Relaxed point defects in SiMg34Te36 (Pm)

Each is one defect in a periodic cell, named by the atoms that it adds and removes. Nearby atoms may have rearranged, and its site needn't be the most stable one. Unless it was free, the lattice is the bulk crystal's, which may come from another functional.

One interstitial Ag atom (AgMg34SiTe36, net moment 1 μB), relaxed in r2SCAN+rVV10 with the lattice free:
72
Lattice="-0.0077 0 -12.8494 -0.0153 -13.6679 -25.6988 -13.6594 0 -25.7188" pbc="T T T"
Mg -11.441 -11.391 -54.594
Mg -13.656 -9.092 -51.458
Te -13.634 -11.448 -49.879
Te -9.097 -11.376 -49.819
Te -13.66 -6.837 -49.814
Mg -11.307 -11.408 -48.223
Te -11.407 -9.127 -46.614
Mg -13.669 -9.111 -45.005
Mg -9.135 -9.141 -44.983
Mg -13.669 -4.563 -45.005
Te -13.668 -6.837 -43.394
Te -9.151 -11.411 -43.348
Mg -6.844 -11.418 -41.761
Mg -11.381 -6.837 -41.795
Te -11.368 -9.104 -40.174
Te -6.84 -9.109 -40.195
Te -11.368 -4.57 -40.174
Mg -4.598 -9.11 -38.557
Mg -13.648 -4.582 -38.609
Mg -9.089 -9.13 -38.541
Te -4.568 -11.392 -36.96
Te -9.101 -6.837 -36.962
Te -13.626 -2.226 -37.029
Mg -6.867 -11.39 -35.356
Mg -2.301 -11.419 -35.373
Mg -11.363 -6.837 -35.356
Mg -11.299 -2.266 -35.374
Mg -6.856 -6.837 -35.318
Te -2.271 -9.133 -33.775
Te -11.399 -4.547 -33.764
Te -11.384 -0.003 -33.755
Te -6.835 -9.124 -33.721
Te -6.835 -4.55 -33.721
Mg -13.652 -0.003 -32.152
Mg -4.545 -9.125 -32.146
Mg -9.127 -4.533 -32.133
Te -9.111 -6.837 -30.56
Te -4.54 -6.837 -30.551
Te -4.549 -11.396 -30.528
Te -0.018 -11.392 -30.529
Te -9.143 -2.263 -30.499
Mg -6.83 -6.837 -28.951
Mg -2.28 -11.363 -28.926
Mg -2.29 -6.837 -28.919
Mg -11.426 -2.283 -28.895
Mg -6.837 -2.256 -28.912
Te -2.293 -9.11 -27.3
Te -6.833 -4.565 -27.346
Te -11.486 -0.003 -27.221
Si -13.654 -0.003 -25.754
Mg -4.59 -4.564 -25.708
Mg -9.082 -4.544 -25.692
Ag -9.087 -0.003 -25.688
Te -4.575 -6.837 -24.095
Te -9.082 -2.298 -24.121
Te -4.56 -2.282 -24.111
Mg -2.293 -6.837 -22.508
Mg -6.86 -2.284 -22.507
Te -2.263 -4.541 -20.926
Te -6.828 -0.003 -20.89
Mg -4.538 -4.549 -19.296
Mg -9.104 -0.003 -19.282
Mg -4.557 -0.003 -19.288
Te -4.542 -2.278 -17.678
Mg -2.273 -2.311 -16.077
Te -2.285 -4.563 -14.451
Te -6.831 -0.003 -14.491
Te -2.235 -0.003 -14.432
Mg -4.622 -0.003 -12.856
Mg -2.285 -2.255 -9.674
Te -2.262 -0.003 -8.048
Te -0.003 -2.282 -4.83
